Relaxed point defects in CdIn4Sb4Se (R3m)

Each is one defect in a periodic cell, named by the atoms that it adds and removes. Nearby atoms may have rearranged, and its site needn't be the most stable one. Unless it was free, the lattice is the bulk crystal's, which may come from another functional.

One interstitial Ni atom (Cd7In28NiSb28Se7, charge +2, atomic moments summing to 1.4 μB), loosely relaxed in r2SCAN+rVV10:
71
Lattice="-9.1406 -7.916 0 2.2851 -11.874 0 0 -2.6387 18.5299" pbc="T T T"
Cd -4.537 -15.818 0.022
Cd -6.861 -11.851 0.022
Cd -4.555 -7.905 0.02
Cd 0.01 -7.924 0.029
Cd -6.856 -19.783 0.094
Cd -2.266 -11.87 0.107
Cd -2.259 -3.944 0.093
Se -6.832 -17.14 0.82
Se -4.568 -13.186 0.82
Se -6.844 -9.222 0.824
Se -2.273 -9.231 0.835
Se -4.545 -5.273 0.827
Se 0.021 -5.284 0.833
Se 0.015 -13.194 0.884
In -6.862 -17.137 3.455
In -4.582 -13.18 3.454
In -0.01 -13.187 3.515
In -6.866 -9.22 3.459
In -2.29 -9.218 3.468
In -4.575 -5.268 3.463
In -0.004 -5.267 3.467
Sb -6.853 -14.511 4.375
Sb -2.3 -14.516 4.385
Sb -4.572 -10.55 4.361
Sb 0.004 -10.546 4.382
Sb -6.858 -6.594 4.372
Sb -2.284 -6.592 4.387
Sb 0.008 -2.641 4.391
In -4.573 -18.461 7.195
In -6.855 -14.502 7.197
In -2.293 -14.501 7.206
In -4.564 -10.541 7.181
In 0.008 -10.542 7.201
In -2.291 -6.583 7.213
In 0.009 -2.633 7.214
Sb -4.57 -15.831 8.148
Sb -6.833 -11.872 8.145
Sb -2.28 -11.864 8.137
Sb -4.573 -7.917 8.146
Sb 0.006 -7.912 8.143
Sb -2.283 -3.949 8.146
Sb -6.847 -19.789 8.153
In -6.835 -19.759 10.965
In -4.577 -15.826 10.958
In -6.813 -11.864 10.959
In -2.276 -11.833 10.951
In -4.576 -7.913 10.961
In 0.029 -7.915 10.953
In -2.275 -3.937 10.961
Sb -2.273 -17.146 11.89
Sb -4.525 -13.197 11.921
Sb 0.011 -13.173 11.892
Sb -6.855 -9.242 11.936
Sb -2.27 -9.202 11.919
Sb 0.027 -5.268 11.875
Sb -6.84 -17.144 11.957
In -2.287 -17.197 14.686
In -4.526 -13.203 14.73
In -0.025 -13.125 14.688
In -6.832 -9.261 14.745
In -2.292 -9.228 14.726
In 0.089 -5.301 14.665
In -6.828 -17.151 14.774
Ni 0.02 -15.832 15.414
Sb -4.545 -18.493 15.764
Sb -6.812 -14.511 15.766
Sb -2.22 -14.546 15.836
Sb -4.542 -10.574 15.763
Sb 0.008 -10.526 15.77
Sb -2.208 -6.55 15.82
Sb -0.042 -2.65 15.82

One interstitial Ni atom (Cd7In28NiSb28Se7, charge +4, atomic moments summing to 2.6 μB), loosely relaxed in r2SCAN+rVV10:
71
Lattice="-9.1406 -7.916 0 2.2851 -11.874 0 0 -2.6387 18.5299" pbc="T T T"
Cd -4.554 -8.018 0.04
Cd -6.808 -19.735 0.088
Cd -4.639 -15.721 0.111
Cd -2.267 -11.858 0.092
Cd -6.859 -11.827 0.091
Cd -0.029 -7.878 0.075
Cd -2.188 -3.85 0.128
Se -4.546 -5.291 0.733
Se -6.847 -17.095 0.852
Se -4.57 -13.136 0.878
Se 0.037 -13.135 0.874
Se -6.851 -9.216 0.886
Se -2.267 -9.234 0.886
Se 0.007 -5.243 0.866
In -6.861 -17.103 3.482
In -4.607 -13.141 3.509
In 0.005 -13.144 3.504
In -6.869 -9.214 3.51
In -2.304 -9.209 3.51
In -4.586 -5.193 3.478
In -0.023 -5.236 3.502
Sb -4.572 -18.434 4.379
Sb -6.878 -14.478 4.427
Sb -2.298 -14.445 4.401
Sb 0 -10.509 4.417
Sb -2.312 -6.561 4.396
Sb -0.014 -2.608 4.443
Sb -4.587 -10.518 4.456
In -4.559 -18.463 7.204
In -6.869 -14.513 7.243
In -2.293 -14.518 7.225
In 0.004 -10.542 7.231
In -2.298 -6.583 7.225
In -4.583 -10.55 7.273
In -0.015 -2.632 7.259
Sb -6.847 -19.767 8.188
Sb -4.574 -15.83 8.194
Sb -6.877 -11.876 8.219
Sb -2.281 -11.871 8.182
Sb -4.572 -7.898 8.215
Sb -0.012 -7.906 8.208
Sb -2.3 -3.952 8.215
In -6.847 -19.808 11.002
In -4.554 -15.856 11.012
In -6.879 -11.921 11.041
In -2.28 -11.91 10.997
In -4.56 -7.959 11.035
In 0.018 -7.945 11.031
In -2.287 -3.973 11.03
Sb -6.819 -17.182 11.998
Sb -2.276 -17.188 11.999
Sb -4.565 -13.218 11.967
Sb 0.012 -13.205 11.969
Sb -6.854 -9.264 11.968
Sb -2.264 -9.276 11.968
Sb -0.026 -5.321 12.016
In -6.844 -17.107 14.805
In -2.265 -17.021 14.797
In -4.569 -13.232 14.767
In 0.033 -13.208 14.771
In -6.85 -9.383 14.771
In -2.223 -9.389 14.768
In 0.015 -5.273 14.827
Sb -4.498 -18.574 15.78
Sb -6.843 -14.503 15.845
Sb -2.263 -14.435 15.843
Sb -4.541 -10.606 15.794
Sb 0.081 -10.593 15.831
Sb -2.331 -6.721 15.801
Sb -0.018 -2.654 15.841
Ni -4.565 -6.821 17.115

One interstitial Ni atom (Cd7In28NiSb28Se7, charge +3, atomic moments summing to 0.7 μB), relaxed in r2SCAN+rVV10:
71
Lattice="-9.1406 -7.916 0 2.2851 -11.874 0 0 -2.6387 18.5299" pbc="T T T"
Cd -4.552 -15.813 0.028
Cd -6.878 -11.852 0.025
Cd -4.575 -7.901 0.038
Cd -2.278 -11.869 0.134
Cd 2.268 -11.865 0.129
Cd -0.009 -7.928 0.052
Cd -2.276 -3.945 0.129
Se -6.845 -17.138 0.824
Se -4.584 -13.183 0.814
Se -6.86 -9.224 0.826
Se -2.29 -9.233 0.839
Se -4.563 -5.272 0.83
Se 0.006 -5.288 0.834
Se 0 -13.195 0.897
In -4.594 -13.184 3.444
In -6.873 -17.14 3.454
In -0.02 -13.192 3.523
In -6.878 -9.224 3.456
In -2.303 -9.224 3.467
In -4.588 -5.27 3.461
In -0.014 -5.273 3.464
Sb -6.867 -14.511 4.377
Sb -2.318 -14.515 4.389
Sb -4.59 -10.553 4.361
Sb -0.013 -10.546 4.386
Sb -6.872 -6.594 4.372
Sb -2.301 -6.593 4.384
Sb -0.004 -2.644 4.397
In -4.584 -18.472 7.184
In -6.865 -14.515 7.19
In -2.313 -14.51 7.2
In -4.582 -10.552 7.171
In -0.008 -10.554 7.196
In -2.303 -6.593 7.199
In -0.004 -2.645 7.211
Sb -2.304 -11.865 8.148
Sb -4.591 -7.921 8.148
Sb -0.013 -7.914 8.149
Sb -2.306 -3.951 8.148
Sb -6.864 -19.789 8.159
Sb -4.59 -15.84 8.163
Sb -6.852 -11.878 8.157
In -6.842 -19.775 10.966
In -4.593 -15.836 10.969
In -6.816 -11.872 10.965
In -2.295 -11.845 10.959
In -4.594 -7.929 10.957
In 0.018 -7.933 10.953
In -2.295 -3.949 10.957
Sb -2.29 -17.16 11.895
Sb -4.542 -13.206 11.946
Sb -0.004 -13.179 11.889
Sb -2.288 -9.205 11.925
Sb 0.009 -5.274 11.861
Sb -6.857 -17.155 11.967
Sb -6.869 -9.25 11.955
In 0.054 -5.301 14.643
In -2.272 -17.255 14.686
In -0.006 -13.137 14.68
In -2.291 -9.237 14.726
In -6.843 -17.154 14.783
In -4.516 -13.241 14.754
In -6.837 -9.305 14.765
Ni -0.015 -15.811 15.43
Sb -4.563 -18.496 15.768
Sb -6.845 -14.494 15.765
Sb -4.535 -10.585 15.78
Sb -0.01 -10.53 15.788
Sb -2.208 -14.552 15.856
Sb -2.214 -6.52 15.854
Sb -0.075 -2.648 15.851

One interstitial Ni atom (Cd16In64NiSb64Se16), relaxed in r2SCAN+rVV10:
161
Lattice="-18.2812 0 0 -9.1406 -15.832 0 -9.1406 5.2773 18.5299" pbc="T T T"
Cd -25.135 -11.874 0.021
Cd -20.563 -11.873 0.019
Cd -15.991 -11.874 0.021
Cd -11.422 -11.884 0.016
Cd -22.848 -7.914 0.019
Cd -18.274 -7.914 0.019
Cd -13.705 -7.918 0.012
Cd -9.136 -7.918 0.011
Cd -15.994 -3.957 0.015
Cd -11.42 -3.96 0.013
Cd -6.844 -3.956 0.015
Cd -13.707 -0.003 0.02
Cd -9.138 -0.003 0.021
Cd -20.558 -3.95 0.078
Cd -18.283 -0.01 0.084
Cd -4.558 -0.005 0.089
Se -22.848 -13.196 0.86
Se -18.277 -13.196 0.86
Se -13.708 -13.19 0.876
Se -9.135 -13.192 0.874
Se -20.561 -9.235 0.859
Se -15.989 -9.236 0.86
Se -11.419 -9.243 0.85
Se -6.851 -9.236 0.859
Se -18.268 -5.282 0.872
Se -13.706 -5.28 0.853
Se -9.132 -5.279 0.852
Se -4.568 -5.28 0.869
Se -15.987 -1.326 0.871
Se -11.422 -1.325 0.861
Se -6.856 -1.325 0.873
Se -2.282 -1.321 0.91
In -27.421 -13.187 3.5
In -22.852 -13.191 3.487
In -18.282 -13.192 3.488
In -13.711 -13.185 3.502
In -25.135 -9.233 3.487
In -20.567 -9.233 3.486
In -15.998 -9.233 3.488
In -11.425 -9.234 3.479
In -22.854 -5.277 3.495
In -18.275 -5.279 3.498
In -13.709 -5.277 3.482
In -9.141 -5.277 3.481
In -20.565 -1.318 3.532
In -15.99 -1.321 3.5
In -11.426 -1.317 3.489
In -6.861 -1.321 3.501
Sb -25.137 -14.51 4.427
Sb -20.569 -14.508 4.423
Sb -15.999 -14.509 4.427
Sb -11.427 -14.503 4.439
Sb -22.852 -10.551 4.423
Sb -18.285 -10.551 4.423
Sb -13.711 -10.542 4.425
Sb -9.143 -10.545 4.423
Sb -20.567 -6.593 4.425
Sb -15.991 -6.595 4.428
Sb -11.427 -6.595 4.425
Sb -6.861 -6.593 4.422
Sb -18.275 -2.639 4.438
Sb -13.707 -2.641 4.428
Sb -9.148 -2.64 4.426
Sb -4.577 -2.638 4.437
In -22.849 -10.554 7.254
In -18.284 -10.553 7.254
In -27.424 -10.547 7.252
In -13.707 -10.546 7.254
In -25.143 -6.594 7.252
In -20.567 -6.595 7.256
In -15.992 -6.595 7.257
In -11.426 -6.593 7.263
In -22.854 -2.638 7.266
In -18.279 -2.638 7.267
In -13.708 -2.64 7.257
In -9.145 -2.641 7.256
In -20.565 1.325 7.267
In -15.995 1.323 7.259
In -11.426 1.326 7.255
In -6.857 1.323 7.259
Sb -29.708 -11.865 8.213
Sb -25.143 -11.865 8.199
Sb -20.567 -11.869 8.213
Sb -15.993 -11.863 8.197
Sb -27.423 -7.912 8.22
Sb -22.86 -7.91 8.197
Sb -18.279 -7.911 8.201
Sb -13.712 -7.912 8.222
Sb -25.143 -3.956 8.212
Sb -20.569 -3.956 8.213
Sb -15.994 -3.956 8.214
Sb -11.428 -3.954 8.222
Sb -22.854 0.005 8.213
Sb -18.281 0.004 8.214
Sb -13.71 0 8.2
Sb -9.144 -0.001 8.2
In -29.705 -11.87 11.043
In -25.146 -11.87 11.026
In -15.982 -11.87 11.023
In -22.859 -7.905 11.024
In -18.276 -7.904 11.029
In -25.138 -3.956 11.043
In -20.566 -3.957 11.043
In -15.993 -3.956 11.043
In -22.851 0.002 11.043
In -18.278 0.002 11.044
In -13.714 -0.005 11.026
In -9.133 -0.006 11.027
In -20.562 -11.872 11.05
In -27.421 -7.912 11.052
In -13.712 -7.913 11.054
In -11.426 -3.952 11.054
Sb -29.708 -9.233 12.002
Sb -25.128 -9.237 11.987
Sb -20.568 -9.22 11.955
Sb -16.008 -9.238 11.984
Sb -27.422 -5.271 12.002
Sb -22.854 -5.273 11.996
Sb -18.28 -5.271 11.995
Sb -13.713 -5.271 12.002
Sb -25.136 -1.317 11.996
Sb -20.566 -1.316 11.993
Sb -15.995 -1.316 11.995
Sb -11.425 -1.301 11.982
Sb -22.85 2.643 11.995
Sb -18.281 2.643 11.995
Sb -13.718 2.637 11.953
Sb -9.126 2.637 11.954
In -25.111 -9.255 14.816
In -29.711 -9.232 14.833
In -20.589 -9.238 14.772
In -16.033 -9.249 14.81
In -27.419 -5.272 14.834
In -22.846 -5.282 14.828
In -18.288 -5.285 14.825
In -13.711 -5.273 14.833
In -25.139 -1.303 14.827
In -20.563 -1.318 14.824
In -15.989 -1.31 14.825
In -11.425 -1.277 14.808
In -22.849 2.641 14.826
In -18.262 2.637 14.826
In -13.696 2.634 14.767
In -9.125 2.655 14.768
Ni -11.412 3.931 15.39
Sb -32.012 -10.552 15.777
Sb -27.416 -10.555 15.778
Sb -18.319 -10.556 15.849
Sb -29.707 -6.59 15.778
Sb -25.129 -6.608 15.777
Sb -20.567 -6.624 15.773
Sb -16.005 -6.603 15.778
Sb -27.428 -2.619 15.776
Sb -22.853 -2.634 15.769
Sb -18.277 -2.638 15.769
Sb -13.702 -2.621 15.777
Sb -25.155 1.347 15.771
Sb -20.557 1.324 15.77
Sb -15.956 1.337 15.772
Sb -11.403 1.354 15.849
Sb -22.829 -10.577 15.853

One interstitial Ni atom (Cd16In64NiSb64Se16, charge +1, atomic moments summing to 0.8 μB), relaxed in r2SCAN+rVV10:
161
Lattice="-18.2812 0 0 -9.1406 -15.832 0 -9.1406 5.2773 18.5299" pbc="T T T"
Cd -25.129 -11.874 0.025
Cd -20.559 -11.875 0.023
Cd -15.989 -11.875 0.027
Cd -11.419 -11.885 0.026
Cd -22.84 -7.917 0.022
Cd -18.272 -7.918 0.026
Cd -13.702 -7.917 0.014
Cd -9.132 -7.917 0.013
Cd -15.996 -3.954 0.026
Cd -11.417 -3.958 0.013
Cd -6.836 -3.955 0.035
Cd -13.704 0.001 0.024
Cd -9.133 0 0.023
Cd -20.557 -3.945 0.101
Cd -18.28 -0.006 0.102
Cd -4.557 -0.007 0.103
Se -11.416 -9.243 0.847
Se -13.707 -5.276 0.846
Se -9.127 -5.277 0.848
Se -22.845 -13.196 0.855
Se -18.273 -13.197 0.855
Se -13.704 -13.198 0.87
Se -9.133 -13.194 0.87
Se -20.558 -9.237 0.855
Se -15.986 -9.237 0.855
Se -6.846 -9.235 0.852
Se -18.274 -5.279 0.87
Se -4.557 -5.279 0.87
Se -15.987 -1.321 0.871
Se -11.418 -1.321 0.851
Se -6.85 -1.322 0.873
Se -2.276 -1.32 0.917
In -27.418 -13.186 3.501
In -22.85 -13.193 3.484
In -18.277 -13.193 3.484
In -13.707 -13.188 3.502
In -25.133 -9.233 3.482
In -20.563 -9.234 3.484
In -15.991 -9.234 3.484
In -11.42 -9.23 3.479
In -22.85 -5.278 3.502
In -18.275 -5.279 3.502
In -13.704 -5.279 3.478
In -9.14 -5.279 3.48
In -20.56 -1.317 3.548
In -15.989 -1.319 3.502
In -11.422 -1.32 3.482
In -6.855 -1.32 3.504
Sb -25.133 -14.51 4.42
Sb -20.564 -14.513 4.409
Sb -15.994 -14.51 4.419
Sb -11.421 -14.5 4.437
Sb -22.849 -10.553 4.411
Sb -18.277 -10.553 4.41
Sb -13.703 -10.546 4.418
Sb -9.138 -10.545 4.419
Sb -20.563 -6.597 4.419
Sb -15.986 -6.596 4.418
Sb -11.423 -6.595 4.422
Sb -6.858 -6.596 4.418
Sb -18.269 -2.642 4.438
Sb -13.704 -2.643 4.416
Sb -9.142 -2.643 4.418
Sb -4.573 -2.641 4.436
In -22.852 -10.553 7.238
In -18.277 -10.554 7.238
In -27.424 -10.546 7.249
In -13.7 -10.544 7.247
In -25.142 -6.594 7.247
In -20.565 -6.592 7.247
In -15.983 -6.596 7.248
In -13.705 -2.649 7.246
In -9.142 -2.646 7.247
In -15.995 1.318 7.249
In -11.421 1.317 7.237
In -6.85 1.319 7.247
In -11.42 -6.595 7.259
In -22.855 -2.64 7.263
In -18.276 -2.64 7.266
In -20.564 1.327 7.264
Sb -29.704 -11.866 8.212
Sb -25.138 -11.871 8.187
Sb -20.565 -11.874 8.183
Sb -15.988 -11.869 8.182
Sb -27.418 -7.914 8.219
Sb -22.852 -7.913 8.185
Sb -18.276 -7.914 8.182
Sb -13.704 -7.913 8.218
Sb -25.14 -3.959 8.209
Sb -20.566 -3.957 8.207
Sb -15.99 -3.961 8.21
Sb -11.422 -3.957 8.217
Sb -22.85 0.002 8.206
Sb -18.28 0.003 8.208
Sb -13.706 -0.006 8.183
Sb -9.137 -0.002 8.186
In -29.701 -11.873 11.04
In -25.147 -11.879 11.013
In -20.561 -11.877 11.01
In -15.968 -11.875 11.004
In -22.856 -7.899 11.009
In -18.269 -7.898 11.006
In -25.136 -3.96 11.036
In -20.564 -3.957 11.033
In -15.991 -3.961 11.038
In -22.845 -0.001 11.033
In -18.277 -0.003 11.035
In -13.714 -0.02 11.007
In -9.126 -0.017 11.01
In -27.419 -7.915 11.051
In -13.7 -7.912 11.051
In -11.42 -3.96 11.051
Sb -20.56 -9.23 11.928
Sb -13.71 2.628 11.931
Sb -9.125 2.637 11.927
Sb -29.702 -9.24 12.005
Sb -25.119 -9.245 11.974
Sb -16.003 -9.242 11.968
Sb -27.416 -5.277 12.003
Sb -22.848 -5.275 11.989
Sb -18.28 -5.276 11.991
Sb -13.709 -5.275 12.005
Sb -25.129 -1.321 11.987
Sb -20.562 -1.319 11.989
Sb -15.993 -1.321 11.989
Sb -11.42 -1.306 11.979
Sb -22.844 2.636 11.991
Sb -18.276 2.636 11.991
In -20.536 -9.215 14.733
In -13.738 2.601 14.739
In -9.083 2.658 14.732
In -29.693 -9.236 14.83
In -25.102 -9.225 14.793
In -15.984 -9.225 14.782
In -27.414 -5.286 14.829
In -22.847 -5.274 14.815
In -18.282 -5.289 14.817
In -13.697 -5.274 14.83
In -25.125 -1.326 14.812
In -20.556 -1.318 14.815
In -15.984 -1.333 14.814
In -11.391 -1.312 14.799
In -22.849 2.639 14.817
In -18.267 2.642 14.816
Ni -11.44 3.967 15.465
Sb -32 -10.56 15.777
Sb -27.385 -10.556 15.776
Sb -22.823 -10.608 15.845
Sb -18.291 -10.574 15.848
Sb -29.701 -6.6 15.781
Sb -25.119 -6.601 15.783
Sb -20.574 -6.622 15.776
Sb -15.999 -6.601 15.778
Sb -27.406 -2.638 15.78
Sb -22.838 -2.637 15.77
Sb -18.277 -2.645 15.768
Sb -13.687 -2.617 15.775
Sb -25.146 1.312 15.776
Sb -20.557 1.32 15.768
Sb -15.986 1.308 15.784
Sb -11.418 1.361 15.841
